Relaxed structures: P31c Si3N4(10-10) on Cmc21 Bi2GeO5(100)

2 cells of Si3N4(10-10) on 3 of Bi2GeO5(100), with [0001] along [010]; the film is strained by +3.7% and −2.3% in the plane and −0.5% along its normal. The learned potential PET-MAD placed the film on the substrate, for up to three pairs of terminations. DFT then relaxed up to 6 Å on each side of the interface, with the rest of the substrate held and the rest of the film rigid, and the same atoms of each slab alone.

The interface (36 Bi, 18 Ge, 96 N, 90 O and 72 Si atoms), relaxed in r2SCAN+rVV10:
312
Lattice="0 5.4836 0 -16.068 0 0 0 0 57.6" pbc="T T F"
O -11.58 0.635 7.077
O -6.224 0.635 7.077
O -0.868 0.635 7.077
O -14.258 4.865 7.074
O -8.902 4.865 7.074
O -3.546 4.865 7.074
Bi -13.42 1.027 7.968
Bi -8.064 1.027 7.968
Bi -2.708 1.027 7.968
Bi -10.742 4.469 7.964
Bi -5.386 4.469 7.964
Bi -0.03 4.469 7.964
O -15.335 0.476 9.456
O -9.979 0.476 9.456
O -4.623 0.476 9.456
O -12.656 5.013 9.453
O -7.3 5.013 9.453
O -1.944 5.013 9.453
O -12.121 2.351 10.288
O -6.765 2.351 10.288
O -1.409 2.351 10.288
O -14.799 3.139 10.285
O -9.443 3.139 10.285
O -4.087 3.139 10.285
Ge -15.842 1.696 10.575
Ge -10.486 1.696 10.575
Ge -5.13 1.696 10.575
Ge -13.164 3.795 10.573
Ge -7.808 3.795 10.573
Ge -2.452 3.795 10.573
O -15.706 1.156 12.222
O -10.35 1.156 12.222
O -4.994 1.156 12.222
O -13.028 4.335 12.22
O -7.672 4.335 12.22
O -2.316 4.335 12.22
Bi -13.373 1.226 13.22
Bi -8.017 1.226 13.22
Bi -2.661 1.226 13.22
Bi -16.051 4.258 13.22
Bi -10.695 4.258 13.22
Bi -5.339 4.258 13.22
O -11.929 0.052 14.49
O -6.573 0.052 14.49
O -1.217 0.052 14.49
O -14.607 2.69 14.519
O -9.251 2.69 14.519
O -3.895 2.69 14.519
O -11.929 2.794 14.519
O -6.573 2.794 14.519
O -1.217 2.794 14.519
O -14.607 5.431 14.49
O -9.251 5.431 14.49
O -3.895 5.431 14.49
Bi -16.051 1.516 15.789
Bi -10.695 1.516 15.789
Bi -5.339 1.516 15.789
Bi -13.373 3.968 15.789
Bi -8.017 3.968 15.789
Bi -2.661 3.968 15.789
O -12.938 1.806 16.902
O -7.582 1.806 16.902
O -2.226 1.806 16.902
O -15.616 3.678 16.902
O -10.26 3.678 16.902
O -4.904 3.678 16.902
O -14.936 0.492 18.422
O -9.58 0.492 18.422
O -4.224 0.492 18.422
Ge -13.224 1.027 18.422
Ge -7.868 1.027 18.422
Ge -2.512 1.027 18.422
Ge -15.902 4.457 18.422
Ge -10.546 4.457 18.422
Ge -5.19 4.457 18.422
O -12.258 4.992 18.422
O -6.902 4.992 18.422
O -1.546 4.992 18.422
O -12.938 1.806 19.942
O -7.582 1.806 19.942
O -2.226 1.806 19.942
O -15.616 3.678 19.942
O -10.26 3.678 19.942
O -4.904 3.678 19.942
Bi -16.051 1.516 21.055
Bi -10.695 1.516 21.055
Bi -5.339 1.516 21.055
Bi -13.373 3.968 21.055
Bi -8.017 3.968 21.055
Bi -2.661 3.968 21.055
O -14.607 2.69 22.325
O -9.251 2.69 22.325
O -3.895 2.69 22.325
O -11.929 2.794 22.325
O -6.573 2.794 22.325
O -1.217 2.794 22.325
O -11.929 0.052 22.355
O -6.573 0.052 22.355
O -1.217 0.052 22.355
O -14.607 5.431 22.355
O -9.251 5.431 22.355
O -3.895 5.431 22.355
Bi -13.373 1.226 23.625
Bi -8.017 1.226 23.625
Bi -2.661 1.226 23.625
Bi -16.051 4.258 23.625
Bi -10.695 4.258 23.625
Bi -5.339 4.258 23.625
O -10.211 0.906 24.725
O -4.935 1.011 24.749
O -15.505 0.883 24.777
O -2.266 4.355 24.773
O -12.875 4.522 24.786
O -7.532 4.719 24.816
O -9.698 3.321 26.041
Ge -10.563 1.735 26.198
O -1.477 1.965 26.223
O -12.294 2.129 26.207
O -6.955 2.43 26.21
O -14.918 3.26 26.243
Ge -8.028 3.858 26.212
Ge -15.759 1.666 26.309
Ge -5.288 1.767 26.257
Ge -2.367 3.503 26.277
Ge -13.169 3.722 26.302
O -4.11 3.097 26.525
O -10.054 1.118 27.721
O -5.383 0.941 27.779
O -15.361 0.989 27.834
O -1.825 4.222 27.754
O -12.72 4.368 27.832
O -7.98 4.492 27.847
Bi -3.093 0.579 28.663
Bi -7.992 1.308 28.808
Bi -5.831 4.197 28.767
Bi -10.459 4.066 29.027
Bi -13.262 1.169 29.117
Bi -16.025 4.308 29.075
O -1.326 0.342 29.956
O -3.992 4.489 30.02
O -9.37 0.247 30.102
N -11.426 2.184 30.248
O -6.532 0.176 30.308
N -3.307 1.917 30.323
N -8.806 2.752 30.447
O -14.492 0.157 30.538
N -14.001 2.899 30.496
N -6.003 2.901 30.496
O -11.874 4.756 30.492
N -0.676 2.927 30.661
Si -10.001 1.542 30.931
Si -1.737 1.64 30.947
Si -4.335 3.104 30.928
Si -12.447 3.318 31.057
Si -7.406 2.98 31.474
Si -15.323 2.922 31.588
Si -6.472 0.259 31.994
Si -14.476 0.257 32.179
N -7.419 1.598 32.51
N -7.362 4.35 32.506
N -10.166 1.203 32.596
N -2.039 1.177 32.588
N -15.306 4.317 32.604
N -15.393 1.596 32.665
N -12.323 3.021 32.75
N -4.229 3.007 32.651
N -4.909 0.223 32.87
N -12.939 0.243 33.022
Si -3.663 1.442 33.195
Si -11.747 1.479 33.289
Si -8.75 1.421 33.614
Si -0.703 1.413 33.674
Si -4.709 4.215 33.801
Si -12.745 4.221 33.892
Si -7.705 4.163 34.2
Si -15.737 4.133 34.259
N -8.916 2.94 34.465
N -0.886 2.925 34.516
N -8.405 0.179 34.763
N -0.378 0.151 34.791
N -6.095 3.908 34.831
N -3.319 1.664 34.905
N -14.129 3.873 34.882
N -11.341 1.685 34.96
N -11.427 4.422 35.004
N -3.412 4.413 34.962
Si -10.409 3.084 35.368
Si -2.4 3.072 35.361
Si -11.482 0.338 36.003
Si -3.45 0.33 35.977
Si -8.447 0.332 36.499
Si -0.413 0.332 36.499
Si -13.922 4.21 36.54
Si -5.888 4.21 36.54
N -13.059 0.232 36.766
N -5.024 0.232 36.766
N -10.104 0.335 37.075
N -2.07 0.335 37.075
N -15.599 1.683 37.097
N -7.565 1.683 37.097
N -10.103 3.075 37.077
N -2.069 3.075 37.077
N -15.6 4.423 37.053
N -7.566 4.423 37.053
N -13.057 2.971 37.391
N -5.023 2.971 37.391
Si -13.924 1.469 37.618
Si -5.89 1.469 37.618
Si -8.447 3.074 37.654
Si -0.413 3.074 37.654
Si -11.478 3.065 38.164
Si -3.444 3.065 38.164
Si -10.408 0.334 38.786
Si -2.374 0.334 38.786
N -11.432 1.664 39.169
N -3.398 1.664 39.169
N -11.34 4.417 39.198
N -3.306 4.417 39.198
N -14.129 1.124 39.3
N -6.095 1.124 39.3
N -8.356 2.936 39.382
N -0.322 2.936 39.382
N -8.909 0.212 39.689
N -0.875 0.212 39.689
Si -15.726 1.429 39.943
Si -7.692 1.429 39.943
Si -12.739 1.433 40.303
Si -4.705 1.433 40.303
Si -8.725 4.176 40.528
Si -0.691 4.176 40.528
Si -11.709 4.169 40.882
Si -3.675 4.169 40.882
N -12.929 2.954 41.138
N -4.895 2.954 41.138
N -12.37 0.193 41.447
N -4.336 0.193 41.447
N -10.113 3.863 41.533
N -2.079 3.863 41.533
N -15.356 1.673 41.627
N -7.322 1.673 41.627
N -15.448 4.404 41.658
N -7.414 4.404 41.658
Si -14.426 3.074 42.042
Si -6.392 3.074 42.042
Si -15.498 0.322 42.663
Si -7.464 0.322 42.663
Si -12.464 0.332 43.174
Si -4.43 0.332 43.174
Si -9.905 4.21 43.214
Si -1.871 4.21 43.214
N -9.041 0.232 43.44
N -1.007 0.232 43.44
N -14.121 0.335 43.75
N -6.087 0.335 43.75
N -11.583 4.423 43.727
N -3.549 4.423 43.727
N -11.582 1.683 43.771
N -3.548 1.683 43.771
N -14.12 3.075 43.751
N -6.086 3.075 43.751
N -9.04 2.971 44.065
N -1.006 2.971 44.065
Si -9.907 1.469 44.292
Si -1.873 1.469 44.292
Si -12.464 3.074 44.328
Si -4.43 3.074 44.328
Si -15.495 3.065 44.839
Si -7.461 3.065 44.839
Si -14.429 0.319 45.448
Si -6.395 0.319 45.448
N -15.455 1.644 45.829
N -7.421 1.644 45.829
N -15.33 4.394 45.891
N -7.296 4.394 45.891
N -10.136 1.139 45.974
N -2.102 1.139 45.974
N -12.405 2.956 46.062
N -4.371 2.956 46.062
N -12.943 0.206 46.341
N -4.909 0.206 46.341
Si -11.758 1.424 46.593
Si -3.724 1.424 46.593
Si -8.714 1.382 46.956
Si -0.68 1.382 46.956
Si -12.742 4.209 47.241
Si -4.707 4.209 47.241
Si -15.672 4.181 47.577
Si -7.638 4.181 47.577
N -8.866 2.934 47.808
N -0.832 2.934 47.808
N -8.327 0.186 48.099
N -0.293 0.186 48.099
N -11.404 1.726 48.25
N -3.37 1.726 48.25
Si -10.458 3.097 48.304
Si -2.424 3.097 48.304
N -14.107 3.939 48.278
N -6.073 3.939 48.278
N -11.319 4.498 48.255
N -3.285 4.498 48.255
Si -11.405 0.423 49.47
Si -3.371 0.423 49.47
Si -8.626 0.127 49.843
Si -0.592 0.127 49.843
Si -14.077 4.757 49.844
Si -6.043 4.757 49.844
N -12.859 0.241 50.21
N -4.825 0.241 50.21
N -10.038 0.679 50.366
N -2.004 0.679 50.366
N -15.557 4.654 50.541
N -7.523 4.654 50.541

The strained slab of P31c Si3N4(10-10) alone (96 N and 72 Si atoms), relaxed in r2SCAN+rVV10:
168
Lattice="0 5.4836 0 -16.068 0 0 0 0 33.6" pbc="T T F"
N -11.333 2.001 6.603
N -3.529 2.486 6.718
N -8.614 2.918 6.865
N -0.699 2.906 7.047
N -14.127 1.8 7.333
N -5.966 4.224 7.326
Si -9.887 2.079 7.385
Si -2.075 2.206 7.477
Si -12.589 2.398 7.507
Si -4.563 3.341 7.611
Si -7.378 3.193 7.916
Si -15.433 2.836 8.007
Si -6.377 0.068 8.586
Si -14.377 0.54 8.669
N -7.176 1.625 8.837
N -15.144 4.409 8.851
N -9.985 1.292 8.955
N -2.171 1.3 8.979
N -12.283 2.916 9.138
N -7.569 4.434 9.112
N -15.469 1.67 9.305
N -4.394 2.975 9.274
N -12.803 0.22 9.402
N -4.876 0.182 9.49
Si -11.565 1.42 9.722
Si -3.727 1.455 9.745
Si -8.575 1.438 9.994
Si -0.826 1.446 10.145
Si -12.726 4.167 10.258
Si -4.727 4.197 10.41
Si -15.713 4.191 10.584
Si -7.754 4.18 10.758
N -0.916 3.008 10.92
N -8.869 2.897 10.967
N -8.38 0.231 11.244
N -0.446 0.152 11.231
N -14.127 3.941 11.292
N -6.132 3.894 11.349
N -11.278 1.628 11.397
N -3.265 1.672 11.41
N -11.421 4.363 11.432
N -3.419 4.414 11.5
Si -10.38 3.037 11.827
Si -2.371 3.108 11.842
Si -11.47 0.291 12.447
Si -3.44 0.346 12.478
Si -8.441 0.34 12.966
Si -0.407 0.34 12.966
Si -13.916 4.218 13.007
Si -5.882 4.218 13.007
N -13.053 0.24 13.232
N -5.019 0.24 13.232
N -10.099 0.343 13.542
N -2.065 0.343 13.542
N -10.097 3.083 13.544
N -2.063 3.083 13.544
N -15.595 4.431 13.52
N -7.561 4.431 13.52
N -15.594 1.69 13.564
N -7.56 1.69 13.564
N -13.051 2.979 13.858
N -5.017 2.979 13.858
Si -13.918 1.477 14.085
Si -5.884 1.477 14.085
Si -8.441 3.082 14.121
Si -0.407 3.082 14.121
Si -11.472 3.073 14.631
Si -3.438 3.073 14.631
Si -10.403 0.342 15.253
Si -2.369 0.342 15.253
N -11.426 1.672 15.636
N -3.392 1.672 15.636
N -11.334 4.425 15.665
N -3.3 4.425 15.665
N -14.123 1.132 15.767
N -6.089 1.132 15.767
N -8.35 2.944 15.849
N -0.316 2.944 15.849
N -8.904 0.22 16.156
N -0.87 0.22 16.156
Si -15.72 1.437 16.41
Si -7.686 1.437 16.41
Si -12.734 1.441 16.769
Si -4.7 1.441 16.769
Si -8.719 4.184 16.994
Si -0.685 4.184 16.994
Si -11.704 4.177 17.349
Si -3.67 4.177 17.349
N -12.923 2.962 17.605
N -4.889 2.962 17.605
N -12.365 0.201 17.914
N -4.331 0.201 17.914
N -10.107 3.871 18
N -2.073 3.871 18
N -15.35 1.681 18.093
N -7.316 1.681 18.093
N -15.442 4.412 18.125
N -7.408 4.412 18.125
Si -14.421 3.082 18.509
Si -6.386 3.082 18.509
Si -15.492 0.33 19.13
Si -7.458 0.33 19.13
Si -12.458 0.34 19.641
Si -4.424 0.34 19.641
Si -9.899 4.218 19.681
Si -1.865 4.218 19.681
N -9.036 0.24 19.907
N -1.002 0.24 19.907
N -14.116 0.343 20.217
N -6.082 0.343 20.217
N -11.577 1.69 20.238
N -3.543 1.69 20.238
N -14.114 3.083 20.218
N -6.08 3.083 20.218
N -11.578 4.431 20.194
N -3.543 4.431 20.194
N -9.034 2.979 20.532
N -1 2.979 20.532
Si -9.901 1.477 20.759
Si -1.867 1.477 20.759
Si -12.458 3.082 20.795
Si -4.424 3.082 20.795
Si -15.489 3.073 21.305
Si -7.455 3.073 21.305
Si -14.423 0.327 21.915
Si -6.389 0.327 21.915
N -15.45 1.652 22.296
N -7.416 1.652 22.296
N -10.131 1.147 22.44
N -2.097 1.147 22.44
N -15.325 4.402 22.358
N -7.29 4.402 22.358
N -12.399 2.964 22.529
N -4.365 2.964 22.529
N -12.938 0.214 22.808
N -4.904 0.214 22.808
Si -11.752 1.432 23.06
Si -3.718 1.432 23.06
Si -8.708 1.39 23.422
Si -0.674 1.39 23.422
Si -12.736 4.217 23.708
Si -4.702 4.217 23.708
Si -15.666 4.189 24.044
Si -7.632 4.189 24.044
N -8.86 2.942 24.275
N -0.826 2.942 24.275
N -8.321 0.195 24.566
N -0.287 0.195 24.566
N -11.398 1.734 24.716
N -3.364 1.734 24.716
N -14.101 3.947 24.745
N -6.067 3.947 24.745
N -11.314 4.506 24.721
N -3.28 4.506 24.721
Si -10.452 3.105 24.77
Si -2.418 3.105 24.77
Si -11.399 0.431 25.937
Si -3.365 0.431 25.937
Si -8.621 0.135 26.309
Si -0.587 0.135 26.309
Si -14.072 4.765 26.311
Si -6.038 4.765 26.311
N -12.854 0.249 26.677
N -4.82 0.249 26.677
N -10.033 0.687 26.833
N -1.999 0.687 26.833
N -15.552 4.662 27.008
N -7.518 4.662 27.008

The interface (36 Bi, 18 Ge, 96 N, 90 O and 72 Si atoms), relaxed in r2SCAN+rVV10:
312
Lattice="0 5.4836 0 -16.068 0 0 0 0 57.6" pbc="T T F"
O -11.58 0.635 7.024
O -6.224 0.635 7.024
O -0.868 0.635 7.024
O -14.258 4.865 7.021
O -8.902 4.865 7.021
O -3.546 4.865 7.021
Bi -13.42 1.027 7.915
Bi -8.064 1.027 7.915
Bi -2.708 1.027 7.915
Bi -10.742 4.469 7.911
Bi -5.386 4.469 7.911
Bi -0.03 4.469 7.911
O -15.335 0.476 9.403
O -9.979 0.476 9.403
O -4.623 0.476 9.403
O -12.656 5.013 9.4
O -7.3 5.013 9.4
O -1.944 5.013 9.4
O -12.121 2.351 10.235
O -6.765 2.351 10.235
O -1.409 2.351 10.235
O -14.799 3.139 10.232
O -9.443 3.139 10.232
O -4.087 3.139 10.232
Ge -15.842 1.696 10.521
Ge -10.486 1.696 10.521
Ge -5.13 1.696 10.521
Ge -13.164 3.795 10.52
Ge -7.808 3.795 10.52
Ge -2.452 3.795 10.52
O -15.706 1.156 12.169
O -10.35 1.156 12.169
O -4.994 1.156 12.169
O -13.028 4.335 12.167
O -7.672 4.335 12.167
O -2.316 4.335 12.167
Bi -13.373 1.226 13.167
Bi -8.017 1.226 13.167
Bi -2.661 1.226 13.167
Bi -16.051 4.258 13.167
Bi -10.695 4.258 13.167
Bi -5.339 4.258 13.167
O -11.929 0.052 14.437
O -6.573 0.052 14.437
O -1.217 0.052 14.437
O -14.607 5.431 14.437
O -9.251 5.431 14.437
O -3.895 5.431 14.437
O -14.607 2.69 14.466
O -9.251 2.69 14.466
O -3.895 2.69 14.466
O -11.929 2.794 14.466
O -6.573 2.794 14.466
O -1.217 2.794 14.466
Bi -16.051 1.516 15.736
Bi -10.695 1.516 15.736
Bi -5.339 1.516 15.736
Bi -13.373 3.968 15.736
Bi -8.017 3.968 15.736
Bi -2.661 3.968 15.736
O -12.938 1.806 16.849
O -7.582 1.806 16.849
O -2.226 1.806 16.849
O -15.616 3.678 16.849
O -10.26 3.678 16.849
O -4.904 3.678 16.849
O -14.936 0.492 18.369
O -9.58 0.492 18.369
O -4.224 0.492 18.369
Ge -13.224 1.027 18.369
Ge -7.868 1.027 18.369
Ge -2.512 1.027 18.369
Ge -15.902 4.457 18.369
Ge -10.546 4.457 18.369
Ge -5.19 4.457 18.369
O -12.258 4.992 18.369
O -6.902 4.992 18.369
O -1.546 4.992 18.369
O -12.938 1.806 19.889
O -7.582 1.806 19.889
O -2.226 1.806 19.889
O -15.616 3.678 19.889
O -10.26 3.678 19.889
O -4.904 3.678 19.889
Bi -16.051 1.516 21.002
Bi -10.695 1.516 21.002
Bi -5.339 1.516 21.002
Bi -13.373 3.968 21.002
Bi -8.017 3.968 21.002
Bi -2.661 3.968 21.002
O -11.929 0.052 22.302
O -6.573 0.052 22.302
O -1.217 0.052 22.302
O -14.607 2.69 22.272
O -9.251 2.69 22.272
O -3.895 2.69 22.272
O -11.929 2.794 22.272
O -6.573 2.794 22.272
O -1.217 2.794 22.272
O -14.607 5.431 22.302
O -9.251 5.431 22.302
O -3.895 5.431 22.302
Bi -13.373 1.226 23.572
Bi -8.017 1.226 23.572
Bi -2.661 1.226 23.572
Bi -16.051 4.258 23.572
Bi -10.695 4.258 23.572
Bi -5.339 4.258 23.572
O -13.048 4.536 24.478
O -15.605 0.982 24.648
O -5.005 1.148 24.57
O -2.436 4.3 24.705
O -7.519 4.399 24.67
O -10.209 0.871 24.851
O -12.254 2.42 26.026
Ge -13.274 3.9 26.064
Ge -5.172 1.564 26.241
Ge -15.863 1.743 26.191
O -9.521 3.234 26.215
O -14.937 3.293 26.178
Ge -7.808 3.684 26.219
Ge -10.58 1.806 26.261
O -1.538 2.057 26.254
Ge -2.492 3.573 26.276
O -6.806 2.225 26.528
O -4.138 2.96 26.693
O -4.718 0.219 27.265
O -12.749 4.908 27.359
O -15.378 0.904 27.621
O -1.789 4.42 27.604
O -7.583 4.713 27.616
O -10.66 1.258 27.903
Bi -13.36 1.248 28.284
Bi -5.634 4.341 28.603
Bi -9.98 4.867 28.866
Bi -2.345 0.267 29.078
O -5.674 0.554 29.854
O -3.491 4.018 29.92
O -13.559 0.124 29.983
O -11.342 3.598 29.991
O -0.801 5.287 30.282
O -9.434 0.412 30.527
Bi -0.488 3.273 30.803
Bi -8.66 2.408 30.97
Si -5.4 0.817 31.418
Si -13.354 0.626 31.496
Si -3.7 3.684 31.543
Si -11.678 3.488 31.577
N -12.89 2.277 31.815
N -4.884 2.432 31.789
N -2.146 3.32 32.19
N -4.423 5.129 32.216
N -14.894 0.943 32.32
N -6.961 1.093 32.297
N -10.167 3.062 32.33
N -12.365 4.947 32.285
N -7.312 3.805 32.416
N -15.315 3.733 32.483
Si -14.274 2.463 32.855
Si -6.258 2.621 32.879
Si -7.383 5.205 33.343
Si -15.36 5.181 33.391
Si -9.787 3.587 33.922
Si -1.77 3.633 33.863
Si -12.341 5.144 34.006
Si -4.346 5.228 33.965
N -8.966 5.141 34.1
N -0.908 5.149 34.101
N -11.478 1.053 34.548
N -3.436 1.096 34.516
N -3.426 3.848 34.468
N -6.008 5.245 34.511
N -13.976 2.469 34.557
N -5.932 2.507 34.563
N -11.417 3.803 34.568
N -14.01 5.181 34.552
N -0.894 2.39 34.744
N -8.897 2.359 34.785
Si -9.798 0.866 35.03
Si -1.755 0.883 35.016
Si -12.324 2.451 35.116
Si -4.279 2.493 35.102
Si -15.393 2.476 35.587
Si -7.346 2.47 35.606
Si -14.335 5.217 36.232
Si -6.301 5.224 36.218
N -15.365 1.068 36.596
N -7.31 1.071 36.618
N -15.269 3.818 36.642
N -7.225 3.825 36.64
N -10.012 0.542 36.723
N -1.982 0.551 36.711
N -12.281 2.335 36.836
N -4.226 2.35 36.821
N -12.832 5.101 37.123
N -4.798 5.101 37.123
Si -11.615 0.834 37.377
Si -3.581 0.834 37.377
Si -8.628 0.838 37.736
Si -0.594 0.838 37.736
Si -12.648 3.581 37.961
Si -4.614 3.581 37.961
Si -15.632 3.573 38.316
Si -7.598 3.573 38.316
N -8.818 2.358 38.572
N -0.784 2.358 38.572
N -8.259 5.081 38.88
N -0.225 5.081 38.88
N -14.036 3.268 38.966
N -6.002 3.268 38.966
N -11.245 1.078 39.06
N -3.211 1.078 39.06
N -11.337 3.809 39.092
N -3.303 3.809 39.092
Si -10.315 2.478 39.475
Si -2.281 2.478 39.475
Si -11.387 5.21 40.097
Si -3.353 5.21 40.097
Si -13.828 3.615 40.648
Si -5.794 3.615 40.648
Si -8.353 5.221 40.608
Si -0.319 5.221 40.608
N -12.965 5.12 40.874
N -4.931 5.12 40.874
N -15.505 1.087 41.205
N -7.471 1.087 41.205
N -10.009 2.48 41.185
N -1.975 2.48 41.185
N -15.506 3.828 41.161
N -7.472 3.828 41.161
N -10.01 5.223 41.184
N -1.976 5.223 41.184
N -12.963 2.375 41.499
N -4.929 2.375 41.499
Si -13.83 0.874 41.726
Si -5.796 0.874 41.726
Si -8.353 2.479 41.762
Si -0.319 2.479 41.762
Si -11.384 2.47 42.272
Si -3.35 2.47 42.272
Si -10.314 5.222 42.894
Si -2.28 5.222 42.894
N -11.338 1.069 43.277
N -3.304 1.069 43.277
N -11.246 3.822 43.306
N -3.212 3.822 43.306
N -14.035 0.529 43.408
N -6.001 0.529 43.408
N -8.262 2.341 43.49
N -0.228 2.341 43.49
N -8.815 5.101 43.797
N -0.781 5.101 43.797
Si -15.632 0.834 44.051
Si -7.598 0.834 44.051
Si -12.645 0.838 44.411
Si -4.611 0.838 44.411
Si -8.631 3.581 44.636
Si -0.597 3.581 44.636
Si -11.615 3.573 44.99
Si -3.581 3.573 44.99
N -12.835 2.358 45.246
N -4.801 2.358 45.246
N -10.019 3.268 45.641
N -1.985 3.268 45.641
N -12.276 5.081 45.555
N -4.242 5.081 45.555
N -15.277 1.062 45.723
N -7.243 1.062 45.723
N -15.343 3.804 45.711
N -7.309 3.804 45.711
Si -14.358 2.465 46.107
Si -6.324 2.465 46.107
Si -15.403 5.177 46.748
Si -7.369 5.177 46.748
Si -12.384 5.163 47.262
Si -4.35 5.163 47.262
Si -9.782 3.576 47.376
Si -1.748 3.576 47.376
N -8.843 5.046 47.668
N -0.809 5.046 47.668
N -14.055 2.483 47.793
N -6.021 2.483 47.793
N -11.498 3.765 47.783
N -3.464 3.765 47.783
N -14.033 5.163 47.796
N -5.999 5.163 47.796
N -11.665 0.951 48.108
N -3.631 0.951 48.108
Si -12.413 2.436 48.278
N -8.941 2.389 48.311
Si -4.379 2.436 48.278
N -0.907 2.389 48.311
Si -9.082 0.713 49.013
Si -1.048 0.713 49.013
Si -15.375 2.493 48.951
Si -7.341 2.493 48.951
Si -14.425 5.273 49.474
Si -6.391 5.273 49.474
N -15.512 0.991 49.733
N -7.478 0.991 49.733
Si -11.58 0.686 49.901
Si -3.546 0.686 49.901
N -12.328 2.299 50.089
N -4.294 2.299 50.089
N -14.861 3.683 50.099
N -6.827 3.683 50.099
N -10.072 0.273 50.256
N -2.038 0.273 50.256
N -12.914 5.185 50.409
N -4.88 5.185 50.409
Si -13.243 3.553 50.577
Si -5.209 3.553 50.577

The strained slab of P31c Si3N4(10-10) alone (96 N and 72 Si atoms), relaxed in r2SCAN+rVV10:
168
Lattice="0 5.4836 0 -16.068 0 0 0 0 32" pbc="T T F"
Si -13.22 0.833 6.594
Si -5.187 0.833 6.594
N -12.889 2.458 6.769
N -4.855 2.458 6.77
N -10.057 3.042 6.906
N -2.023 3.042 6.906
N -14.84 0.965 7.079
N -6.806 0.964 7.079
N -12.307 5.066 7.078
N -4.273 5.066 7.078
Si -11.566 3.46 7.276
Si -3.532 3.46 7.276
N -15.492 3.755 7.439
N -7.458 3.754 7.439
Si -14.403 2.551 7.7
Si -6.369 2.551 7.7
Si -9.066 3.478 8.151
Si -1.031 3.478 8.151
Si -15.36 5.258 8.221
Si -7.326 5.258 8.221
N -8.93 5.15 8.854
N -0.896 5.149 8.853
Si -12.407 5.211 8.893
Si -4.373 5.211 8.893
N -11.659 3.717 9.063
N -3.625 3.717 9.063
N -11.485 1.049 9.391
N -3.45 1.048 9.391
N -14.018 2.438 9.383
N -5.984 2.438 9.383
N -14.049 5.247 9.39
N -6.015 5.247 9.39
N -8.818 2.319 9.484
N -0.784 2.319 9.484
Si -9.769 0.861 9.784
Si -1.735 0.86 9.783
Si -12.369 2.442 9.921
Si -4.335 2.442 9.921
Si -15.393 2.449 10.428
Si -7.359 2.449 10.428
Si -14.353 5.22 11.075
Si -6.319 5.22 11.075
N -10.003 0.574 11.508
N -1.969 0.574 11.508
N -15.336 1.076 11.471
N -7.302 1.076 11.471
N -15.269 3.815 11.461
N -7.235 3.815 11.461
N -12.259 2.364 11.634
N -4.224 2.364 11.634
N -12.829 5.107 11.939
N -4.795 5.107 11.939
Si -11.611 0.84 12.193
Si -3.578 0.84 12.193
Si -8.625 0.844 12.552
Si -0.591 0.844 12.552
Si -12.644 3.587 12.777
Si -4.61 3.587 12.777
Si -15.629 3.58 13.132
Si -7.595 3.58 13.132
N -8.814 2.365 13.388
N -0.78 2.365 13.388
N -8.256 5.088 13.696
N -0.222 5.088 13.696
N -14.032 3.275 13.782
N -5.998 3.275 13.782
N -11.241 1.085 13.876
N -3.207 1.085 13.876
N -11.333 3.815 13.908
N -3.299 3.815 13.908
Si -10.312 2.485 14.291
Si -2.278 2.485 14.291
Si -11.383 5.217 14.912
Si -3.349 5.217 14.912
Si -8.349 5.227 15.423
Si -0.315 5.227 15.423
Si -13.824 3.622 15.464
Si -5.79 3.622 15.464
N -12.961 5.127 15.69
N -4.927 5.127 15.69
N -15.502 1.094 16.021
N -7.468 1.094 16.021
N -10.005 2.486 16.001
N -1.971 2.486 16.001
N -15.503 3.835 15.977
N -7.469 3.835 15.977
N -10.007 5.23 15.999
N -1.973 5.23 15.999
N -12.959 2.382 16.315
N -4.925 2.382 16.315
Si -13.826 0.88 16.542
Si -5.792 0.88 16.542
Si -8.349 2.486 16.578
Si -0.315 2.486 16.578
Si -11.38 2.476 17.088
Si -3.346 2.476 17.088
Si -10.311 5.229 17.71
Si -2.277 5.229 17.71
N -11.334 1.075 18.093
N -3.3 1.075 18.093
N -11.242 3.829 18.122
N -3.208 3.829 18.122
N -14.031 0.535 18.224
N -5.997 0.535 18.224
N -8.258 2.348 18.306
N -0.224 2.348 18.306
N -8.812 5.107 18.613
N -0.778 5.107 18.613
Si -15.629 0.84 18.867
Si -7.595 0.84 18.867
Si -12.642 0.844 19.227
Si -4.608 0.844 19.227
Si -8.627 3.587 19.452
Si -0.593 3.587 19.452
Si -11.612 3.58 19.806
Si -3.578 3.58 19.806
N -12.831 2.365 20.062
N -4.797 2.365 20.062
N -12.273 5.088 20.371
N -4.239 5.088 20.371
N -15.273 1.069 20.539
N -7.239 1.069 20.539
N -10.015 3.275 20.456
N -1.981 3.275 20.456
N -15.339 3.811 20.526
N -7.305 3.811 20.526
Si -14.354 2.471 20.923
Si -6.32 2.471 20.923
Si -15.399 5.184 21.564
Si -7.365 5.184 21.564
Si -12.381 5.17 22.078
Si -4.347 5.17 22.078
Si -9.778 3.583 22.191
Si -1.744 3.583 22.191
N -8.839 5.053 22.483
N -0.805 5.053 22.483
N -14.052 2.49 22.609
N -6.018 2.49 22.609
N -11.494 3.771 22.599
N -3.461 3.771 22.599
N -14.03 5.17 22.612
N -5.995 5.17 22.612
N -11.662 0.957 22.924
N -3.628 0.957 22.924
Si -12.409 2.442 23.094
N -8.937 2.396 23.127
Si -4.375 2.442 23.094
N -0.903 2.396 23.127
Si -9.079 0.719 23.828
Si -1.044 0.719 23.828
Si -15.371 2.5 23.767
Si -7.338 2.5 23.767
Si -14.421 5.28 24.29
Si -6.387 5.28 24.29
N -15.508 0.997 24.549
N -7.474 0.997 24.549
Si -11.577 0.693 24.717
Si -3.543 0.693 24.717
N -12.325 2.305 24.905
N -4.291 2.305 24.905
N -14.858 3.689 24.915
N -6.824 3.689 24.915
N -10.069 0.279 25.072
N -2.035 0.279 25.072
N -12.91 5.192 25.225
N -4.876 5.192 25.225
Si -13.239 3.559 25.393
Si -5.205 3.559 25.393
